Relaxed structures from a DFT study of S on Si's site at the quadruple Shockley stacking fault (4,4) on (0001) in SiC (P63mc); 4H polytype

They can include metastable forms, forms that only their symmetry keeps from distorting, and reference structures, such as a clean host or a free molecule. Many lattices were held, and may come from another functional. Learned potentials proposed many of the starting structures, and made any amorphous part.

A periodic cell with the fault and a point defect at one site (144 C, 1 S and 143 Si atoms), relaxed in r2SCAN:
288
Lattice="9.2277 -5.3276 0 0 10.6552 0 0 0 30.1986" pbc="T T T"
Si 7.689 -2.665 0.007
Si 3.075 -0.001 0.007
Si 6.151 -0.001 0.007
Si 1.537 2.663 0.007
Si 4.613 2.663 0.007
Si 7.689 2.663 0.007
Si -0.001 5.327 0.007
Si 3.075 5.327 0.007
Si 6.151 5.327 0.007
Si 1.537 7.991 0.007
Si 4.613 7.991 0.007
Si -0.001 10.655 0.007
C 4.614 -2.664 1.899
C 7.69 -2.664 1.899
C 0 0 1.899
C 3.076 0 1.9
C 6.152 0 1.899
C 1.538 2.663 1.9
C 4.614 2.663 1.899
C 7.69 2.663 1.899
C 0 5.327 1.899
C 3.076 5.327 1.899
C 6.152 5.327 1.899
C 1.538 7.991 1.899
Si 6.152 -3.552 2.525
Si 1.538 -0.888 2.525
Si 4.614 -0.888 2.525
Si 7.69 -0.888 2.525
Si 0 1.776 2.525
Si 3.076 1.776 2.525
Si 6.152 1.776 2.525
Si 1.538 4.44 2.525
Si 4.614 4.439 2.525
Si 7.69 4.439 2.525
Si 0 7.103 2.525
Si 3.076 7.103 2.525
C 6.153 -3.552 4.411
C 1.539 -0.888 4.411
C 4.615 -0.888 4.41
C 7.691 -0.888 4.411
C 0.001 1.776 4.411
C 3.077 1.776 4.411
C 6.153 1.776 4.411
C 1.539 4.44 4.41
C 4.615 4.44 4.411
C 7.691 4.44 4.411
C 0.001 7.104 4.411
C 3.077 7.104 4.411
Si 7.691 -4.44 5.043
Si 3.077 -1.775 5.043
Si 6.153 -1.776 5.043
Si 1.539 0.888 5.043
Si 4.615 0.888 5.043
Si 7.691 0.888 5.043
Si 0.002 3.552 5.043
Si 3.077 3.552 5.043
Si 6.153 3.552 5.043
Si 1.539 6.216 5.043
Si 4.615 6.216 5.043
Si 0.001 8.879 5.043
C 7.692 -4.439 6.936
C 3.078 -1.775 6.935
C 6.154 -1.776 6.935
C 1.54 0.888 6.935
C 4.616 0.889 6.935
C 7.692 0.888 6.935
C 0.003 3.552 6.935
C 3.079 3.552 6.935
C 6.155 3.552 6.935
C 1.54 6.216 6.935
C 4.616 6.216 6.935
C 0.002 8.88 6.936
Si 6.154 -3.551 7.561
Si 1.54 -0.887 7.561
Si 4.616 -0.887 7.56
Si 7.693 -0.888 7.56
Si 0.003 1.776 7.561
Si 3.078 1.776 7.56
Si 6.155 1.777 7.561
Si 1.541 4.44 7.561
Si 4.617 4.441 7.561
Si 7.692 4.44 7.562
Si 0.002 7.104 7.561
Si 3.078 7.105 7.56
C 6.155 -3.551 9.449
C 1.541 -0.887 9.448
C 4.618 -0.886 9.447
C 7.695 -0.888 9.446
C 0.004 1.776 9.448
C 3.08 1.777 9.446
C 6.156 1.777 9.447
C 1.542 4.44 9.447
C 4.618 4.441 9.447
C 7.694 4.441 9.449
C 0.004 7.104 9.449
C 3.079 7.106 9.446
Si 4.617 -2.662 10.075
Si 7.694 -2.663 10.075
Si 0.005 0.001 10.077
Si 3.08 0.001 10.075
Si 6.158 0.001 10.073
Si 1.542 2.664 10.075
Si 4.618 2.665 10.074
Si 7.694 2.665 10.077
Si 0.005 5.327 10.075
Si 3.081 5.331 10.073
Si 6.156 5.329 10.077
Si 1.542 7.993 10.075
C 4.618 -2.66 11.963
C 7.695 -2.663 11.963
C 0.008 0.003 11.967
C 3.082 0.002 11.962
C 6.161 0.001 11.956
C 1.544 2.665 11.962
C 4.619 2.665 11.958
C 7.696 2.666 11.965
C 0.007 5.327 11.963
C 3.082 5.333 11.956
C 6.158 5.33 11.965
C 1.542 7.993 11.963
Si 7.696 -4.438 12.592
Si 3.08 -1.772 12.588
Si 6.158 -1.773 12.588
Si 1.549 0.893 12.593
Si 4.624 0.888 12.586
Si 7.696 0.888 12.589
Si 0.007 3.551 12.588
Si 3.083 3.558 12.586
Si 6.154 3.551 12.59
Si 1.545 6.217 12.588
Si 4.619 6.219 12.589
Si 0.006 8.881 12.592
C 7.702 -4.436 14.485
C 3.079 -1.77 14.48
C 6.159 -1.774 14.475
C 1.562 0.9 14.487
C 4.629 0.884 14.458
C 7.7 0.888 14.475
C 0.008 3.549 14.48
C 3.082 3.564 14.458
C 6.155 3.552 14.475
C 1.545 6.218 14.475
C 4.621 6.222 14.475
C 0.011 8.885 14.485
Si 6.156 -3.546 15.109
Si 1.549 -0.866 15.088
Si 4.623 -0.877 15.104
Si 7.698 -0.889 15.104
Si 0.027 1.772 15.088
Si 3.119 1.799 15.14
Si 6.157 1.773 15.111
Si 1.554 4.44 15.104
Si 4.616 4.443 15.111
Si 7.689 4.437 15.108
Si 0.008 7.102 15.109
Si 3.081 7.109 15.104
C 3.227 1.861 16.94
C 9.191 -3.567 17.014
C 6.146 -3.54 17.001
C 4.63 -0.875 16.997
C 7.71 -0.91 16.998
C 6.194 1.765 17.002
C 1.559 4.444 16.997
C 7.68 4.433 16.998
C 4.627 4.479 17.002
C 0.009 7.09 17.001
C 3.069 7.13 16.998
C 1.508 9.74 17.014
Si 3.111 -1.757 17.631
Si 6.16 -1.773 17.624
Si 4.613 0.92 17.6
Si 7.707 0.876 17.623
Si 3.104 3.532 17.6
Si 6.143 3.545 17.617
Si 9.187 3.525 17.644
Si 0.035 3.57 17.631
Si 1.547 6.219 17.624
Si 4.614 6.234 17.623
Si 7.648 6.191 17.644
S 1.124 0.647 17.807
C 3.073 -1.772 19.509
C 6.152 -1.776 19.511
C 1.502 0.866 19.55
C 4.62 0.889 19.502
C 7.692 0.877 19.512
C 0.003 3.545 19.509
C 6.148 3.548 19.511
C 9.217 3.532 19.525
C 3.081 3.554 19.502
C 1.539 6.213 19.511
C 4.607 6.221 19.512
C 7.669 6.214 19.524
Si 4.616 -2.665 20.139
Si 7.682 -2.667 20.141
Si 3.106 -0.004 20.126
Si 6.151 -0.001 20.134
Si 7.678 2.649 20.145
Si 1.551 2.689 20.126
Si 4.61 2.66 20.133
Si 0.001 5.328 20.139
Si 3.076 5.325 20.133
Si 6.135 5.322 20.144
Si 1.533 7.984 20.141
Si 9.179 5.298 20.154
C 7.686 -2.666 22.026
C 3.061 0 22.012
C 6.146 -0.004 22.024
C 9.224 -0.005 22.025
C 1.532 2.649 22.012
C 4.609 2.66 22.025
C 7.681 2.656 22.031
C 3.071 5.322 22.024
C 6.142 5.322 22.03
C 9.21 5.316 22.038
C 1.535 7.987 22.026
C 4.609 7.989 22.025
Si 4.607 -0.891 22.647
Si 3.073 1.773 22.647
Si 1.534 4.433 22.647
Si 9.219 -3.56 22.65
Si 7.684 -0.891 22.652
Si 6.144 1.77 22.654
Si 9.223 1.771 22.652
Si 4.607 4.434 22.654
Si 7.676 4.43 22.662
Si 3.072 7.098 22.652
Si 6.147 7.1 22.652
Si 1.527 9.762 22.65
C 9.224 -3.555 24.537
C 4.607 -0.889 24.534
C 7.686 -0.89 24.538
C 3.071 1.772 24.535
C 6.147 1.772 24.54
C 9.225 1.773 24.538
C 1.534 4.433 24.534
C 4.609 4.436 24.54
C 7.682 4.434 24.545
C 3.073 7.1 24.538
C 6.148 7.101 24.538
C 1.534 9.764 24.537
Si 6.147 -1.778 25.168
Si 9.224 -1.779 25.169
Si 1.534 0.885 25.169
Si 4.609 0.885 25.17
Si 7.686 0.885 25.171
Si 3.072 3.548 25.17
Si 6.146 3.547 25.174
Si 9.224 3.549 25.171
Si 1.535 6.211 25.168
Si 4.61 6.212 25.171
Si 7.686 6.212 25.171
Si 3.072 8.876 25.169
C 6.149 -1.777 27.061
C 9.225 -1.778 27.061
C 1.536 0.886 27.061
C 4.611 0.886 27.062
C 7.688 0.886 27.062
C 3.073 3.549 27.062
C 6.149 3.549 27.065
C 9.226 3.55 27.063
C 1.536 6.213 27.061
C 4.612 6.213 27.062
C 7.688 6.214 27.063
C 3.074 8.877 27.061
Si 9.226 -3.553 27.687
Si 4.611 -0.89 27.687
Si 7.688 -0.89 27.687
Si 3.073 1.774 27.688
Si 6.149 1.774 27.688
Si 9.226 1.774 27.687
Si 1.536 4.437 27.687
Si 4.611 4.438 27.688
Si 7.688 4.438 27.688
Si 3.074 7.102 27.687
Si 6.15 7.102 27.687
Si 1.536 9.766 27.687
C 4.613 -0.889 29.573
C 7.689 -0.889 29.573
C -0.001 1.775 29.573
C 3.075 1.775 29.573
C 6.151 1.775 29.574
C 1.537 4.439 29.573
C 4.613 4.439 29.574
C 7.689 4.439 29.573
C -0.001 7.102 29.573
C 3.075 7.103 29.573
C 6.151 7.103 29.573
C 1.537 9.767 29.573

A periodic cell with the fault and a point defect at one site (144 C, 1 S and 143 Si atoms), relaxed in r2SCAN:
288
Lattice="9.2277 -5.3276 0 0 10.6552 0 0 0 30.1986" pbc="T T T"
Si 4.615 -2.665 0.015
Si 7.69 -2.665 0.014
Si 0 -0.001 0.014
Si 3.077 -0.001 0.014
Si 6.153 -0.001 0.015
Si 1.538 2.663 0.014
Si 4.614 2.663 0.014
Si 7.69 2.663 0.015
Si 0 5.327 0.015
Si 3.076 5.327 0.015
Si 6.152 5.327 0.015
Si 1.538 7.991 0.015
C 4.614 -2.664 1.906
C 7.689 -2.664 1.906
C 0 0 1.905
C 3.076 0 1.905
C 6.152 0 1.906
C 1.538 2.664 1.905
C 4.614 2.664 1.906
C 7.69 2.663 1.906
C 0 5.327 1.906
C 3.076 5.327 1.906
C 6.152 5.327 1.906
C 1.538 7.991 1.906
Si 6.152 -3.552 2.526
Si 1.538 -0.888 2.526
Si 4.614 -0.888 2.526
Si 7.69 -0.888 2.526
Si 0 1.776 2.526
Si 3.076 1.776 2.526
Si 6.152 1.776 2.526
Si 1.538 4.44 2.526
Si 4.614 4.44 2.526
Si 7.689 4.439 2.526
Si 0 7.103 2.526
Si 3.076 7.103 2.526
C 6.151 -3.552 4.411
C 1.538 -0.888 4.411
C 4.614 -0.888 4.411
C 7.689 -0.888 4.411
C -0.001 1.776 4.411
C 3.076 1.776 4.411
C 6.151 1.776 4.411
C 1.537 4.44 4.411
C 4.613 4.44 4.411
C 7.689 4.439 4.411
C -0.001 7.104 4.411
C 3.076 7.104 4.411
Si 7.689 -4.44 5.038
Si 3.076 -1.776 5.038
Si 6.152 -1.776 5.038
Si 1.538 0.888 5.038
Si 4.614 0.888 5.038
Si 7.689 0.888 5.039
Si 0 3.552 5.038
Si 3.075 3.552 5.038
Si 6.151 3.552 5.039
Si 1.538 6.216 5.038
Si 4.613 6.215 5.039
Si -0.001 8.879 5.038
C 7.689 -4.44 6.929
C 3.076 -1.776 6.929
C 6.153 -1.777 6.93
C 1.538 0.888 6.929
C 4.614 0.887 6.929
C 7.689 0.888 6.931
C 0 3.552 6.929
C 3.075 3.552 6.929
C 6.15 3.551 6.93
C 1.538 6.217 6.929
C 4.614 6.215 6.931
C -0.001 8.879 6.929
Si 9.227 -3.552 7.549
Si 1.538 -0.889 7.549
Si 4.615 -0.889 7.55
Si 3.076 1.776 7.549
Si 1.538 4.441 7.549
Si 7.688 4.439 7.549
Si 6.152 -3.552 7.551
Si 7.69 -0.888 7.551
Si 6.151 1.775 7.551
Si 4.613 4.439 7.551
Si 0 7.104 7.551
Si 3.076 7.104 7.551
C 6.153 -3.553 9.437
C 1.538 -0.889 9.434
C 4.617 -0.89 9.435
C 7.691 -0.888 9.437
C -0.001 1.776 9.434
C 3.077 1.776 9.434
C 6.151 1.774 9.437
C 1.538 4.443 9.435
C 4.612 4.439 9.437
C 7.687 4.438 9.435
C 0 7.105 9.437
C 3.077 7.105 9.437
Si 4.616 -2.666 10.06
Si 7.69 -2.664 10.06
Si 3.078 -0.002 10.053
Si 6.154 -0.002 10.06
Si 1.538 2.666 10.053
Si 4.614 2.663 10.06
Si 7.687 2.662 10.06
Si 0 5.33 10.06
Si 3.076 5.33 10.06
Si 6.149 5.326 10.06
Si 9.226 5.326 10.052
Si 1.538 7.991 10.06
C 4.619 -2.667 11.949
C 7.691 -2.665 11.949
C 3.08 -0.003 11.936
C 6.156 -0.003 11.948
C 1.538 2.668 11.936
C 4.613 2.663 11.949
C 7.686 2.661 11.948
C 0.001 5.332 11.948
C 3.076 5.332 11.949
C 6.148 5.324 11.949
C 9.224 5.324 11.935
C 1.538 7.992 11.949
Si 1.538 0.887 12.531
Si 3.083 -1.778 12.562
Si 6.154 -1.778 12.576
Si 4.618 0.882 12.562
Si 7.69 0.887 12.577
Si 6.15 3.55 12.576
Si 9.221 3.55 12.562
Si 0.003 3.558 12.562
Si 3.074 3.557 12.562
Si 1.538 6.217 12.576
Si 4.614 6.215 12.577
Si 7.686 6.209 12.562
C 3.085 -1.778 14.448
C 1.538 0.887 14.411
C 4.619 0.88 14.449
C 9.22 3.549 14.448
C 0.004 3.559 14.448
C 3.073 3.559 14.449
C 7.685 6.207 14.448
C 6.156 -1.779 14.469
C 7.69 0.887 14.472
C 6.149 3.549 14.469
C 1.539 6.219 14.469
C 4.615 6.214 14.472
Si 9.225 -3.551 15.02
Si 3.079 1.777 15.02
Si 1.539 9.762 15.02
Si 6.157 -3.555 15.099
Si 4.617 -0.89 15.092
Si 7.695 -0.892 15.099
Si 6.147 1.773 15.099
Si 1.538 4.441 15.092
Si 4.61 4.435 15.099
Si 7.688 4.437 15.091
Si 0.001 7.108 15.099
Si 3.076 7.108 15.098
C 1.539 -0.841 16.912
C 3.033 1.749 16.913
C 0.042 1.75 16.912
C 6.175 -3.56 16.997
C 4.619 -0.892 16.991
C 7.708 -0.906 16.997
C 6.13 1.768 16.997
C 1.538 4.444 16.991
C 4.597 4.422 16.997
C 7.685 4.435 16.99
C 0.006 7.125 16.997
C 3.071 7.125 16.997
S 1.537 0.886 17.423
Si 3.092 -1.758 17.648
Si 6.162 -1.783 17.636
Si 4.606 0.863 17.648
Si 7.691 0.886 17.637
Si 6.143 3.545 17.636
Si 0.025 3.554 17.647
Si 3.052 3.554 17.648
Si 9.213 3.57 17.647
Si 1.539 6.225 17.636
Si 4.614 6.214 17.637
Si 7.699 6.191 17.647
C 7.706 -4.445 19.523
C 3.074 -1.763 19.523
C 6.156 -1.778 19.518
C 4.601 0.883 19.523
C 7.691 0.887 19.518
C 0.012 3.54 19.523
C 3.067 3.54 19.523
C 6.151 3.549 19.518
C 1.539 6.217 19.518
C 4.615 6.215 19.518
C 0.005 8.893 19.523
C 1.54 0.887 19.881
Si 4.614 -2.66 20.154
Si 7.698 -2.669 20.152
Si 0.02 0.01 20.219
Si 3.059 0.009 20.22
Si 6.148 -0.002 20.154
Si 1.539 2.642 20.219
Si 4.608 2.658 20.152
Si 7.693 2.668 20.154
Si 0.005 5.323 20.153
Si 3.074 5.323 20.153
Si 6.158 5.325 20.154
Si 1.539 7.999 20.152
C 4.62 -2.666 22.04
C 7.696 -2.668 22.038
C 6.157 -0.006 22.04
C 4.61 2.66 22.038
C 7.686 2.661 22.04
C 0.003 5.331 22.039
C 3.075 5.331 22.04
C 6.15 5.322 22.04
C 1.539 7.996 22.038
C 3.11 -0.021 22.1
C 1.539 2.7 22.1
C 9.196 5.307 22.1
Si 1.539 -0.884 22.684
Si 4.629 -0.898 22.694
Si 7.696 -0.891 22.666
Si 0.006 1.772 22.684
Si 3.072 1.772 22.684
Si 6.149 1.771 22.665
Si 4.61 4.437 22.665
Si 7.677 4.43 22.694
Si 1.539 4.455 22.694
Si 0 7.107 22.666
Si 3.078 7.107 22.666
Si 6.157 7.099 22.666
C 9.227 -3.552 24.569
C 4.629 -0.897 24.575
C 7.694 -0.89 24.554
C 3.079 1.776 24.569
C 6.151 1.772 24.553
C 4.612 4.437 24.553
C 7.678 4.43 24.575
C 1.539 4.454 24.575
C 0.001 7.105 24.553
C 3.078 7.105 24.554
C 6.155 7.1 24.553
C 1.539 9.763 24.569
Si 3.081 -1.777 25.191
Si 6.161 -1.782 25.193
Si 1.539 0.887 25.191
Si 4.617 0.883 25.19
Si 7.691 0.887 25.183
Si 6.146 3.546 25.193
Si 0.004 3.553 25.191
Si 3.075 3.554 25.19
Si 9.225 3.551 25.19
Si 1.539 6.223 25.193
Si 4.615 6.214 25.183
Si 7.689 6.21 25.19
C 3.079 -1.777 27.081
C 6.158 -1.78 27.082
C 1.539 0.887 27.082
C 4.616 0.885 27.081
C 7.691 0.887 27.076
C 6.147 3.547 27.083
C 0.002 3.552 27.081
C 3.076 3.552 27.081
C 1.539 6.22 27.083
C 4.615 6.214 27.077
C 7.69 6.213 27.081
C -0.001 8.878 27.081
Si 4.618 -0.891 27.7
Si 7.692 -0.889 27.701
Si 0.001 1.775 27.7
Si 3.077 1.775 27.7
Si 6.152 1.773 27.701
Si 1.539 4.442 27.7
Si 4.613 4.439 27.701
Si 7.688 4.437 27.7
Si 0 7.104 27.701
Si 3.078 7.104 27.701
Si 6.154 7.101 27.701
Si 1.539 9.766 27.701
C 1.538 -0.889 29.586
C 4.615 -0.889 29.586
C 7.691 -0.888 29.586
C 0 1.775 29.585
C 3.077 1.775 29.585
C 6.153 1.774 29.586
C 1.538 4.44 29.586
C 4.614 4.44 29.586
C 7.689 4.439 29.586
C 0 7.103 29.586
C 3.077 7.103 29.586
C 6.152 7.102 29.586

A periodic cell with the fault and a point defect at one site (144 C, 1 S and 143 Si atoms), relaxed in r2SCAN:
288
Lattice="9.2277 -5.3276 0 0 10.6552 0 0 0 30.1986" pbc="T T T"
Si 7.687 -2.667 0.008
Si 3.073 -0.003 0.008
Si 6.149 -0.004 0.008
Si 9.225 -0.004 0.008
Si 1.535 2.66 0.008
Si 4.611 2.66 0.009
Si 7.687 2.66 0.008
Si 3.073 5.324 0.008
Si 6.149 5.324 0.008
Si 9.225 5.324 0.008
Si 1.535 7.988 0.008
Si 4.611 7.988 0.008
C 7.689 -2.666 1.9
C 3.075 -0.002 1.9
C 6.151 -0.002 1.9
C 9.227 -0.002 1.9
C 1.537 2.662 1.9
C 4.613 2.662 1.9
C 7.689 2.662 1.9
C 3.075 5.326 1.9
C 6.151 5.326 1.9
C 1.537 7.99 1.9
C 4.613 7.989 1.9
C -0.001 10.653 1.9
Si 4.613 -0.89 2.526
Si 7.689 -0.89 2.526
Si -0.001 1.774 2.526
Si 3.075 1.774 2.526
Si 6.151 1.774 2.526
Si 1.537 4.438 2.526
Si 4.613 4.438 2.526
Si 7.689 4.438 2.526
Si 0 7.102 2.526
Si 3.075 7.102 2.526
Si 6.151 7.102 2.526
Si 1.537 9.765 2.526
C 6.153 -3.552 4.411
C 1.539 -0.889 4.411
C 4.615 -0.888 4.411
C 7.691 -0.889 4.411
C 0.001 1.775 4.411
C 3.077 1.775 4.411
C 6.153 1.775 4.411
C 1.539 4.439 4.411
C 4.615 4.439 4.411
C 7.691 4.439 4.411
C 0.001 7.103 4.411
C 3.077 7.103 4.411
Si 7.691 -4.44 5.045
Si 3.077 -1.776 5.044
Si 6.154 -1.776 5.044
Si 1.54 0.887 5.044
Si 4.616 0.888 5.044
Si 7.692 0.887 5.044
Si 0.002 3.551 5.044
Si 3.078 3.551 5.044
Si 6.154 3.552 5.044
Si 1.54 6.215 5.044
Si 4.616 6.216 5.044
Si 0.002 8.879 5.045
C 7.693 -4.439 6.937
C 3.079 -1.774 6.935
C 6.156 -1.775 6.936
C 1.541 0.888 6.936
C 4.618 0.889 6.935
C 7.694 0.888 6.936
C 0.005 3.551 6.935
C 3.08 3.552 6.936
C 6.156 3.553 6.936
C 1.542 6.216 6.936
C 4.617 6.217 6.936
C 0.003 8.88 6.937
Si 6.155 -3.551 7.563
Si 1.542 -0.887 7.562
Si 4.618 -0.887 7.562
Si 7.695 -0.889 7.561
Si 0.004 1.776 7.563
Si 3.08 1.777 7.562
Si 6.157 1.777 7.561
Si 1.542 4.44 7.562
Si 4.619 4.441 7.561
Si 7.694 4.44 7.564
Si 0.004 7.104 7.564
Si 3.08 7.106 7.561
C 1.544 -0.886 9.449
C 4.621 -0.885 9.448
C 7.699 -0.889 9.446
C 0.006 1.777 9.449
C 3.083 1.778 9.447
C 6.16 1.778 9.447
C 1.546 4.441 9.448
C 4.622 4.443 9.447
C 3.082 7.109 9.446
C 6.157 -3.549 9.451
C 7.697 4.442 9.452
C 0.007 7.104 9.451
Si 4.619 -2.659 10.078
Si 7.697 -2.663 10.077
Si 0.008 0.003 10.08
Si 3.082 0.003 10.076
Si 6.163 0.001 10.071
Si 1.545 2.664 10.076
Si 4.622 2.666 10.074
Si 7.697 2.666 10.079
Si 0.009 5.327 10.078
Si 3.084 5.334 10.071
Si 6.159 5.33 10.079
Si 1.544 7.994 10.077
C 4.621 -2.656 11.967
C 7.699 -2.663 11.967
C 0.012 0.005 11.971
C 3.085 0.004 11.962
C 6.17 0 11.951
C 1.548 2.666 11.962
C 4.623 2.667 11.956
C 7.7 2.667 11.969
C 0.012 5.326 11.967
C 3.087 5.339 11.951
C 6.162 5.331 11.969
C 1.545 7.996 11.967
Si 7.7 -4.438 12.596
Si 3.082 -1.768 12.593
Si 6.162 -1.77 12.589
Si 1.554 0.895 12.597
Si 4.634 0.886 12.577
Si 7.702 0.888 12.591
Si 0.012 3.549 12.593
Si 3.086 3.566 12.577
Si 6.157 3.552 12.594
Si 1.55 6.218 12.589
Si 4.623 6.222 12.591
Si 0.009 8.884 12.596
C 4.646 0.877 14.441
C 3.085 3.581 14.441
C 7.705 -4.437 14.491
C 3.078 -1.767 14.49
C 6.164 -1.772 14.477
C 1.573 0.906 14.498
C 7.707 0.889 14.477
C 0.011 3.544 14.491
C 6.157 3.552 14.481
C 1.55 6.22 14.477
C 4.626 6.226 14.477
C 0.013 8.887 14.491
Si 6.16 -3.543 15.109
Si 1.547 -0.861 15.1
Si 4.626 -0.875 15.101
Si 7.703 -0.888 15.106
Si 0.03 1.766 15.1
Si 3.159 1.821 15.109
Si 6.16 1.773 15.115
Si 1.558 4.439 15.101
Si 4.618 4.444 15.114
Si 7.691 4.437 15.112
Si 0.014 7.102 15.109
Si 3.085 7.11 15.106
C 3.397 1.958 16.86
C 9.193 -3.605 17.045
C 6.155 -3.528 17.003
C 4.627 -0.871 16.996
C 7.717 -0.911 17.001
C 6.233 1.762 17.006
C 1.562 4.438 16.996
C 7.683 4.433 17.006
C 4.645 4.512 17.006
C 0.024 7.09 17.003
C 3.073 7.134 17.001
C 1.478 9.759 17.045
Si 3.101 -1.754 17.634
Si 6.162 -1.766 17.625
Si 4.655 0.927 17.589
Si 7.729 0.872 17.628
Si 6.143 3.544 17.617
Si 9.181 3.514 17.648
Si 0.035 3.558 17.634
Si 3.133 3.563 17.589
Si 1.554 6.215 17.625
Si 7.636 6.189 17.648
Si 4.622 6.253 17.628
S 1.332 0.766 17.726
C 6.146 -1.78 19.513
C 9.224 -1.787 19.512
C 1.457 0.838 19.524
C 4.607 0.885 19.497
C 7.689 0.871 19.517
C 3.073 3.543 19.497
C 6.14 3.542 19.513
C 9.205 3.527 19.527
C 1.535 6.208 19.513
C 4.601 6.219 19.517
C 7.66 6.203 19.527
C 3.067 8.877 19.512
Si 7.676 -2.672 20.142
Si 3.087 -0.011 20.122
Si 6.143 -0.005 20.134
Si 9.224 -0.006 20.143
Si 7.668 2.642 20.147
Si 1.537 2.675 20.122
Si 4.602 2.654 20.132
Si 3.069 5.317 20.134
Si 6.125 5.315 20.147
Si 1.527 7.979 20.141
Si 4.61 7.987 20.143
Si 9.161 5.286 20.169
C 7.679 -2.672 22.027
C 3.053 -0.003 22.009
C 6.139 -0.008 22.025
C 9.219 -0.012 22.028
C 1.526 2.641 22.01
C 4.603 2.654 22.025
C 7.675 2.65 22.033
C 3.065 5.316 22.025
C 6.135 5.317 22.033
C 9.203 5.31 22.043
C 1.528 7.982 22.027
C 4.602 7.985 22.028
Si 4.6 -0.894 22.647
Si 3.067 1.767 22.648
Si 1.528 4.427 22.647
Si 9.212 -3.564 22.652
Si 7.678 -0.896 22.653
Si 6.137 1.765 22.656
Si 9.217 1.765 22.654
Si 4.6 4.428 22.656
Si 7.667 4.423 22.666
Si 3.066 7.093 22.653
Si 6.14 7.095 22.654
Si 1.522 9.756 22.652
C 9.219 -3.56 24.538
C 4.601 -0.894 24.535
C 7.68 -0.895 24.538
C 3.066 1.767 24.535
C 6.141 1.767 24.542
C 9.219 1.767 24.539
C 1.529 4.427 24.535
C 4.603 4.43 24.542
C 7.677 4.429 24.547
C 3.067 7.094 24.539
C 6.142 7.096 24.54
C 1.529 9.759 24.538
Si 6.141 -1.782 25.169
Si 9.218 -1.784 25.17
Si 1.529 0.88 25.17
Si 4.604 0.88 25.171
Si 7.68 0.88 25.172
Si 3.067 3.542 25.171
Si 6.14 3.542 25.176
Si 9.219 3.543 25.172
Si 1.53 6.205 25.169
Si 4.605 6.207 25.172
Si 7.68 6.208 25.173
Si 3.066 8.871 25.17
C 6.145 -1.781 27.061
C 9.221 -1.782 27.062
C 1.532 0.882 27.062
C 4.607 0.882 27.063
C 7.683 0.882 27.063
C 3.069 3.545 27.063
C 6.144 3.545 27.066
C 9.222 3.545 27.063
C 1.532 6.208 27.061
C 4.608 6.209 27.063
C 7.684 6.21 27.064
C 3.07 8.873 27.062
Si 9.222 -3.557 27.688
Si 4.607 -0.894 27.688
Si 7.684 -0.894 27.688
Si 3.07 1.77 27.689
Si 6.145 1.77 27.69
Si 9.222 1.769 27.688
Si 1.532 4.433 27.688
Si 4.607 4.434 27.69
Si 7.684 4.434 27.689
Si 3.07 7.097 27.688
Si 6.146 7.098 27.688
Si 1.532 9.761 27.688
C 9.225 -3.555 29.574
C 4.611 -0.892 29.574
C 7.687 -0.892 29.573
C 3.073 1.772 29.574
C 6.149 1.772 29.575
C 9.225 1.772 29.574
C 1.535 4.436 29.574
C 4.61 4.436 29.575
C 7.687 4.436 29.574
C 3.073 7.1 29.573
C 6.149 7.1 29.573
C 1.535 9.764 29.574
